Relaxed structures: Fm-3m Al(111) on Cmcm FeAl6(001)

14 cells of Al(111) on 4 of FeAl6(001), with [2-31] along [100]; the film is strained by −0.9% and −1.0% in the plane and +0.9% along its normal. The learned potential PET-MAD placed the film on the substrate, for up to three pairs of terminations. DFT then relaxed up to 6 Å on each side of the interface, with the rest of the substrate held and the rest of the film rigid, and the same atoms of each slab alone.

The interface (Al156Fe12), relaxed in r2SCAN+rVV10:
168
Lattice="5.5664 4.8275 0 -8.3734 9.655 0 0 0 40.32" pbc="T T F"
Al -0.574 3.994 7.264
Al 4.303 3.994 7.264
Al -4.761 8.821 7.264
Al 0.116 8.821 7.264
Al -3.199 5.248 7.366
Al 1.678 5.248 7.366
Al -7.386 10.076 7.366
Al -2.509 10.076 7.366
Al -0.924 6.539 7.985
Al 3.952 6.539 7.985
Al -5.111 11.366 7.985
Al -0.234 11.366 7.985
Al 0.786 2.494 9.291
Al -3.401 7.321 9.291
Al 1.476 7.321 9.291
Al -2.711 12.149 9.291
Fe 0.436 4.984 9.508
Fe 5.313 4.984 9.508
Fe -3.75 9.811 9.508
Fe 1.126 9.811 9.508
Al -2.041 4.25 9.624
Al 2.835 4.25 9.624
Al -6.228 9.077 9.624
Al -1.351 9.077 9.624
Al -0.884 6.528 10.695
Al 3.993 6.528 10.695
Al -5.071 11.355 10.695
Al -0.194 11.355 10.695
Al 0.875 0.909 11.637
Al -0.266 3.935 11.629
Al -3.312 5.737 11.637
Al 1.565 5.737 11.637
Al -4.453 8.762 11.629
Al 0.424 8.762 11.629
Al -2.622 10.564 11.637
Al -3.763 13.59 11.629
Al -2.71 3.125 12.486
Al 2.167 3.125 12.486
Al -6.897 7.952 12.486
Al -2.02 7.952 12.486
Al -0.207 2.285 13.799
Fe -4.027 4.643 13.799
Fe 0.85 4.643 13.799
Al -1.543 5.356 13.799
Al 3.334 5.356 13.799
Al -4.394 7.113 13.799
Al 0.483 7.113 13.799
Fe -8.213 9.471 13.799
Fe -3.337 9.471 13.799
Al -5.73 10.183 13.799
Al -0.853 10.183 13.799
Al -3.704 11.94 13.799
Al 2.187 3.073 15.136
Al 2.847 7.921 15.115
Al -2.07 7.98 15.146
Al -1.344 12.772 15.094
Al -0.32 4.026 15.948
Al -3.163 5.623 15.911
Al 0.38 8.839 15.934
Al 4.587 3.983 16.032
Al 1.703 5.644 15.97
Al -4.556 8.931 15.974
Al -7.327 10.456 16.027
Al -2.554 10.553 15.982
Al -5.645 6.568 16.772
Al -0.762 6.587 16.798
Al -1.449 1.714 16.856
Al -4.996 11.492 17.162
Al -3.228 7.327 17.949
Al 0.886 2.645 18.037
Fe -4.311 5.039 17.957
Fe 0.513 5.064 18.05
Al 1.614 7.388 18.132
Fe -3.595 9.807 18.053
Fe -0.125 0.233 18.21
Al -1.908 4.416 18.239
Al 2.899 4.43 18.292
Al -1.187 9.207 18.253
Al -2.475 12.153 18.279
Al -6.043 9.185 18.359
Al -5.527 6.594 19.406
Al -0.725 6.704 19.43
Al -1.486 1.839 19.499
Al -4.453 11.051 19.882
Al -3.889 4.552 20.247
Al 1.003 1.078 20.264
Al -3.192 8.662 20.255
Al 0.402 4.288 20.373
Al -3.582 13.605 20.396
Al -0.814 9.148 21.351
Al -5.618 9.157 21.441
Al -1.865 11.665 21.364
Al 2.475 2.835 21.529
Al -1.911 3.358 21.599
Al 2.893 5.453 21.6
Al -1.966 6.139 21.63
Al 0.847 7.097 21.582
Al -4.623 6.695 21.805
Al -7.93 9.765 22.82
Al -3.107 9.211 23
Al -5.282 10.845 23.75
Al 0.932 2.876 23.828
Al 3.579 3.98 23.831
Al -1.163 4.685 23.825
Al -0.82 7.519 23.767
Al 1.786 8.505 23.802
Al -0.498 10.231 23.835
Al -1.572 1.873 23.851
Al 1.375 5.684 23.863
Al -5.69 8.133 23.876
Al -2.708 11.902 23.881
Al -3.34 6.448 23.984
Al 1.587 1.451 26.137
Al -0.605 3.175 26.137
Al 1.982 4.209 26.137
Al -2.796 4.899 26.137
Al 4.568 5.244 26.137
Al -0.21 5.933 26.137
Al -4.988 6.623 26.137
Al 2.376 6.968 26.137
Al -2.402 7.657 26.137
Al -7.18 8.347 26.137
Al 0.184 8.692 26.137
Al -4.594 9.382 26.137
Al -2.008 10.416 26.137
Al -4.2 12.14 26.137
Al -0.005 1.681 28.455
Al 2.581 2.715 28.455
Al -2.197 3.405 28.455
Al 0.389 4.439 28.455
Al -4.389 5.129 28.455
Al 2.975 5.474 28.455
Al -1.803 6.163 28.455
Al 0.783 7.198 28.455
Al -3.995 7.887 28.455
Al -1.409 8.922 28.455
Al -6.187 9.611 28.455
Al -3.601 10.646 28.455
Al -1.015 11.68 28.455
Al -3.207 13.405 28.455
Al -1.596 1.909 30.767
Al 0.99 2.944 30.767
Al 3.576 3.978 30.767
Al -1.202 4.668 30.767
Al 1.385 5.702 30.767
Al -3.393 6.392 30.767
Al -0.807 7.426 30.767
Al -5.585 8.116 30.767
Al 1.779 8.461 30.767
Al -2.999 9.151 30.767
Al -7.777 9.84 30.767
Al -0.413 10.185 30.767
Al -5.191 10.875 30.767
Al -2.605 11.909 30.767
Al 1.586 1.454 33.099
Al -0.605 3.178 33.099
Al 1.981 4.213 33.099
Al -2.797 4.902 33.099
Al 4.567 5.247 33.099
Al -0.211 5.937 33.099
Al -4.989 6.627 33.099
Al 2.375 6.971 33.099
Al -2.403 7.661 33.099
Al -7.181 8.351 33.099
Al 0.183 8.695 33.099
Al -4.595 9.385 33.099
Al -2.009 10.42 33.099
Al -4.201 12.144 33.099

The strained slab of Fm-3m Al(111) alone (Al84), relaxed in r2SCAN+rVV10:
84
Lattice="5.5664 4.8275 0 -8.3734 9.655 0 0 0 25.6" pbc="T T F"
Al -0.017 1.71 7.031
Al 2.569 2.745 7.031
Al -2.209 3.434 7.031
Al 0.378 4.469 7.031
Al -4.4 5.158 7.031
Al 2.964 5.503 7.031
Al -1.814 6.193 7.031
Al 0.772 7.227 7.031
Al -4.006 7.917 7.031
Al -1.42 8.951 7.031
Al -6.198 9.641 7.031
Al -3.612 10.676 7.031
Al -1.026 11.71 7.031
Al -3.218 13.434 7.031
Al -1.591 1.927 9.341
Al 0.995 2.961 9.341
Al 3.581 3.996 9.341
Al -1.197 4.685 9.341
Al 1.389 5.72 9.341
Al -3.389 6.409 9.341
Al -0.803 7.444 9.341
Al -5.581 8.133 9.341
Al 1.783 8.478 9.341
Al -2.995 9.168 9.341
Al -7.773 9.857 9.341
Al -0.409 10.202 9.341
Al -5.186 10.892 9.341
Al -2.6 11.926 9.341
Al 1.595 1.46 11.64
Al -0.597 3.184 11.64
Al 1.989 4.219 11.64
Al -2.789 4.909 11.64
Al 4.575 5.253 11.64
Al -0.203 5.943 11.64
Al -4.981 6.633 11.64
Al 2.383 6.977 11.64
Al -2.395 7.667 11.64
Al -7.173 8.357 11.64
Al 0.191 8.701 11.64
Al -4.587 9.391 11.64
Al -2 10.426 11.64
Al -4.192 12.15 11.64
Al 0.002 1.69 13.958
Al 2.588 2.725 13.958
Al -2.19 3.414 13.958
Al 0.396 4.449 13.958
Al -4.381 5.138 13.958
Al 2.983 5.483 13.958
Al -1.795 6.173 13.958
Al 0.791 7.207 13.958
Al -3.987 7.897 13.958
Al -1.401 8.931 13.958
Al -6.179 9.621 13.958
Al -3.593 10.655 13.958
Al -1.007 11.69 13.958
Al -3.199 13.414 13.958
Al -1.588 1.919 16.27
Al 0.998 2.953 16.27
Al 3.584 3.988 16.27
Al -1.194 4.678 16.27
Al 1.392 5.712 16.27
Al -3.386 6.402 16.27
Al -0.8 7.436 16.27
Al -5.578 8.126 16.27
Al 1.786 8.471 16.27
Al -2.992 9.16 16.27
Al -7.769 9.85 16.27
Al -0.405 10.195 16.27
Al -5.183 10.884 16.27
Al -2.597 11.919 16.27
Al 1.594 1.464 18.602
Al -0.598 3.188 18.602
Al 1.988 4.222 18.602
Al -2.79 4.912 18.602
Al 4.574 5.257 18.602
Al -0.204 5.947 18.602
Al -4.981 6.636 18.602
Al 2.383 6.981 18.602
Al -2.395 7.671 18.602
Al -7.173 8.36 18.602
Al 0.191 8.705 18.602
Al -4.587 9.395 18.602
Al -2.001 10.429 18.602
Al -4.193 12.153 18.602

The interface (Al156Fe12), relaxed in r2SCAN+rVV10:
168
Lattice="5.5664 4.8275 0 -8.3734 9.655 0 0 0 40.32" pbc="T T F"
Al -0.769 6.504 7.284
Al 4.108 6.504 7.284
Al -4.956 11.331 7.284
Al -0.079 11.331 7.284
Al 0.915 2.515 8.459
Al -1.933 4.271 8.467
Al 2.944 4.271 8.467
Al -3.272 7.342 8.459
Al 1.605 7.342 8.459
Al -6.119 9.099 8.467
Al -1.243 9.099 8.467
Al -2.582 12.169 8.459
Fe -0.169 0.196 8.669
Fe -4.356 5.023 8.669
Fe 0.521 5.023 8.669
Fe -3.666 9.851 8.669
Al -1.476 1.702 9.903
Al -5.663 6.529 9.903
Al -0.787 6.529 9.903
Al -4.973 11.357 9.903
Al 0.969 0.858 10.716
Al -0.295 3.987 10.717
Al 4.581 3.987 10.717
Al -3.217 5.686 10.716
Al 1.659 5.686 10.716
Al -4.482 8.814 10.717
Al 0.395 8.814 10.717
Al -2.528 10.513 10.716
Al -2.723 3.139 11.562
Al 2.154 3.139 11.562
Al -6.909 7.967 11.562
Al -2.033 7.967 11.562
Al -0.207 2.285 12.88
Fe -4.027 4.643 12.88
Fe 0.85 4.643 12.88
Al -1.543 5.356 12.88
Al 3.334 5.356 12.88
Al -4.394 7.113 12.88
Al 0.483 7.113 12.88
Fe -8.213 9.471 12.88
Fe -3.337 9.471 12.88
Al -5.73 10.183 12.88
Al -0.853 10.183 12.88
Al -3.704 11.94 12.88
Al -2.71 3.125 14.193
Al 2.167 3.125 14.193
Al -6.897 7.952 14.193
Al -2.02 7.952 14.193
Al -0.312 4.027 15.04
Al -3.162 5.638 15.035
Al 0.396 8.825 15.021
Al -4.514 8.882 15.047
Al -2.514 10.501 15.033
Al 4.553 4.058 15.063
Al 1.72 5.653 15.078
Al -7.353 10.486 15.07
Al -5.62 6.546 15.853
Al -0.767 6.55 15.927
Al -1.479 1.763 16.026
Al -4.958 11.448 16.022
Al 0.933 2.625 17.07
Al -3.248 7.36 17.063
Al 1.579 7.421 17.137
Al -1.255 9.162 17.146
Al -2.514 12.241 17.075
Fe -4.337 5.027 17.18
Fe 0.558 5.064 17.242
Fe -3.613 9.868 17.211
Fe -0.096 0.248 17.251
Al -1.926 4.317 17.262
Al -6.063 9.217 17.317
Al 3.004 4.33 17.374
Al -5.668 6.684 18.483
Al -0.905 6.606 18.611
Al 4.036 6.551 18.77
Al -4.881 11.396 18.751
Al 1.019 1.185 19.309
Al -0.164 3.922 19.299
Al -3.261 5.708 19.301
Al 1.587 5.882 19.345
Al -4.067 8.589 19.293
Al 0.254 8.85 19.282
Al -2.378 10.652 19.267
Al -3.341 13.518 19.322
Al -5.878 7.179 21.298
Al 2.441 2.309 21.429
Al -0.273 7.138 21.414
Al -0.353 2.279 21.489
Al -1.711 4.771 21.453
Al 3.756 4.756 21.487
Al 2.473 7.203 21.518
Al -1.655 9.543 21.532
Al -3.146 11.951 21.542
Al 1.045 4.682 21.626
Al -3.079 7.217 21.561
Al -7.344 9.497 21.58
Al -4.555 9.625 21.609
Al 1.118 9.629 21.619
Al -0.339 0.697 23.806
Al -1.71 3.15 23.824
Al 1.067 3.101 23.835
Al -3.088 5.558 23.846
Al -0.323 5.558 23.808
Al 2.462 5.561 23.837
Al -4.53 7.946 23.806
Al -1.702 7.965 23.831
Al 1.061 7.953 23.817
Al -5.934 10.373 23.84
Al -3.123 10.35 23.825
Al -0.337 10.384 23.813
Al -4.537 12.782 23.81
Al -1.723 12.753 23.819
Al 1.06 1.535 26.131
Al -3.123 3.949 26.131
Al -0.336 3.949 26.131
Al 2.45 3.949 26.131
Al -4.519 6.363 26.131
Al -1.733 6.363 26.131
Al 1.054 6.363 26.131
Al 3.84 6.363 26.131
Al -5.916 8.777 26.131
Al -3.13 8.777 26.131
Al -0.343 8.777 26.131
Al -4.526 11.19 26.131
Al -1.74 11.19 26.131
Al -3.136 13.604 26.131
Al -0.334 2.34 28.449
Al 2.453 2.34 28.449
Al -1.731 4.754 28.449
Al 1.056 4.754 28.449
Al 3.843 4.754 28.449
Al -5.914 7.168 28.449
Al -3.127 7.168 28.449
Al -0.341 7.168 28.449
Al 2.446 7.168 28.449
Al -7.311 9.581 28.449
Al -4.524 9.581 28.449
Al -1.737 9.581 28.449
Al 1.049 9.581 28.449
Al -3.134 11.995 28.449
Al -0.332 0.733 30.761
Al -1.729 3.147 30.761
Al 1.057 3.147 30.761
Al -3.126 5.561 30.761
Al -0.339 5.561 30.761
Al 2.447 5.561 30.761
Al -4.523 7.975 30.761
Al -1.736 7.974 30.761
Al 1.051 7.975 30.761
Al -5.919 10.388 30.761
Al -3.133 10.388 30.761
Al -0.346 10.388 30.761
Al -4.529 12.802 30.761
Al -1.743 12.802 30.761
Al 1.064 1.534 33.093
Al -3.119 3.948 33.093
Al -0.333 3.948 33.093
Al 2.454 3.948 33.093
Al -4.516 6.362 33.093
Al -1.73 6.362 33.093
Al 1.057 6.362 33.093
Al 3.844 6.362 33.093
Al -5.913 8.775 33.093
Al -3.126 8.775 33.093
Al -0.34 8.775 33.093
Al -4.523 11.189 33.093
Al -1.736 11.189 33.093
Al -3.133 13.603 33.093

The interface (Al156Fe12), relaxed in r2SCAN+rVV10:
168
Lattice="5.5664 4.8275 0 -8.3734 9.655 0 0 0 38.4" pbc="T T F"
Al 0.75 2.541 6.648
Al -1.936 4.451 6.647
Al 2.941 4.451 6.647
Al -3.436 7.369 6.648
Al 1.44 7.369 6.648
Al -6.122 9.278 6.647
Al -1.246 9.278 6.647
Al -2.747 12.196 6.648
Fe -0.136 0.156 6.902
Fe -4.322 4.984 6.902
Fe 0.554 4.984 6.902
Fe -3.632 9.811 6.902
Al -1.549 1.79 7.757
Al -5.736 6.618 7.757
Al -0.859 6.618 7.757
Al -5.046 11.445 7.757
Al 0.926 0.887 8.893
Al -0.321 4.034 8.893
Al 4.556 4.034 8.893
Al -3.261 5.714 8.893
Al 1.616 5.714 8.893
Al -4.507 8.862 8.893
Al 0.369 8.862 8.893
Al -2.571 10.542 8.893
Al -2.72 3.136 9.667
Al 2.156 3.136 9.667
Al -6.907 7.963 9.667
Al -2.031 7.963 9.667
Al -0.215 2.293 11.028
Al -1.554 5.366 11.028
Al 3.323 5.366 11.028
Al -4.402 7.121 11.028
Al 0.474 7.121 11.028
Al -5.74 10.194 11.028
Al -0.864 10.194 11.028
Al -3.712 11.948 11.028
Fe -4.029 4.644 11.062
Fe 0.848 4.644 11.062
Fe -8.215 9.472 11.062
Fe -3.339 9.472 11.062
Al -2.71 3.125 12.332
Al 2.167 3.125 12.332
Al -6.897 7.952 12.332
Al -2.02 7.952 12.332
Al -0.281 3.968 13.199
Al 4.585 3.986 13.231
Al -3.218 5.68 13.179
Al 1.693 5.65 13.199
Al 0.386 8.841 13.187
Al -4.512 8.877 13.218
Al -7.389 10.502 13.237
Al -2.564 10.547 13.22
Al -0.764 6.517 13.952
Al -5.686 6.579 14.044
Al -1.484 1.715 14.064
Al -5.031 11.437 14.201
Al -1.973 4.325 15.325
Fe -4.354 5.065 15.316
Al -3.294 7.396 15.291
Al 1.579 7.388 15.295
Al -1.295 9.191 15.344
Fe -0.201 0.231 15.428
Al 0.855 2.571 15.402
Al 2.912 4.328 15.411
Fe 0.504 5.054 15.354
Fe -3.675 9.888 15.406
Al -2.622 12.223 15.438
Al -6.145 9.188 15.459
Al -0.87 6.584 16.539
Al 3.997 6.532 16.705
Al -5.663 6.552 16.656
Al -4.947 11.258 16.924
Al 0.396 8.817 17.39
Al -0.421 4.038 17.526
Al 4.574 3.988 17.643
Al -3.215 5.856 17.614
Al 1.491 5.96 17.635
Al -4.325 8.694 17.56
Al 0.835 1.147 17.732
Al -2.437 10.652 17.718
Al 2.053 3.449 18.027
Al -6.835 8.279 18.074
Al -2.818 3.313 18.172
Al -1.888 8.082 18.256
Al -0.96 2.189 20.006
Al -3.806 11.821 19.952
Al 0.456 4.601 20.093
Al -3.758 7.016 20.13
Al -5.188 9.407 20.105
Al 0.445 9.411 20.054
Al 3.232 4.613 20.173
Al -7.99 9.415 20.174
Al 1.826 2.12 20.298
Al -2.32 4.665 20.319
Al 1.826 6.968 20.314
Al -2.427 9.477 20.344
Al -0.965 11.763 20.305
Al -0.917 6.981 20.37
Al -2.336 2.995 22.514
Al 0.425 2.997 22.475
Al 3.225 3.016 22.484
Al -3.781 5.426 22.489
Al 1.816 5.394 22.52
Al 4.603 5.436 22.475
Al -5.163 7.84 22.491
Al -2.39 7.813 22.535
Al 0.43 7.85 22.538
Al -6.567 10.217 22.518
Al -0.977 10.218 22.539
Al -3.812 10.271 22.495
Al -2.399 12.636 22.48
Al -0.947 5.401 22.566
Al 0.412 1.403 24.815
Al -0.985 3.817 24.815
Al 1.802 3.817 24.815
Al -5.168 6.231 24.815
Al -2.381 6.231 24.815
Al 0.405 6.231 24.815
Al 3.192 6.231 24.815
Al -6.565 8.645 24.815
Al -3.778 8.645 24.815
Al -0.991 8.645 24.815
Al 1.795 8.645 24.815
Al -5.175 11.058 24.815
Al -2.388 11.058 24.815
Al -3.785 13.472 24.815
Al -0.982 2.208 27.132
Al 1.804 2.208 27.132
Al -2.379 4.622 27.132
Al 0.407 4.622 27.132
Al 3.194 4.622 27.132
Al -3.776 7.035 27.132
Al -0.989 7.035 27.132
Al 1.797 7.035 27.132
Al -7.959 9.449 27.132
Al -5.173 9.449 27.132
Al -2.386 9.449 27.132
Al 0.401 9.449 27.132
Al -3.783 11.863 27.132
Al -0.996 11.863 27.132
Al -2.378 3.015 29.444
Al 0.409 3.015 29.444
Al 3.196 3.015 29.444
Al -3.774 5.429 29.444
Al -0.988 5.429 29.444
Al 1.799 5.429 29.444
Al 4.585 5.429 29.444
Al -5.171 7.843 29.444
Al -2.384 7.843 29.444
Al 0.402 7.843 29.444
Al -6.568 10.256 29.444
Al -3.781 10.256 29.444
Al -0.994 10.256 29.444
Al -2.391 12.67 29.444
Al 0.415 1.402 31.776
Al -0.981 3.816 31.776
Al 1.805 3.816 31.776
Al -5.165 6.23 31.776
Al -2.378 6.23 31.776
Al 0.409 6.23 31.776
Al 3.195 6.23 31.776
Al -6.561 8.643 31.776
Al -3.775 8.643 31.776
Al -0.988 8.643 31.776
Al 1.798 8.643 31.776
Al -5.171 11.057 31.776
Al -2.385 11.057 31.776
Al -3.782 13.471 31.776
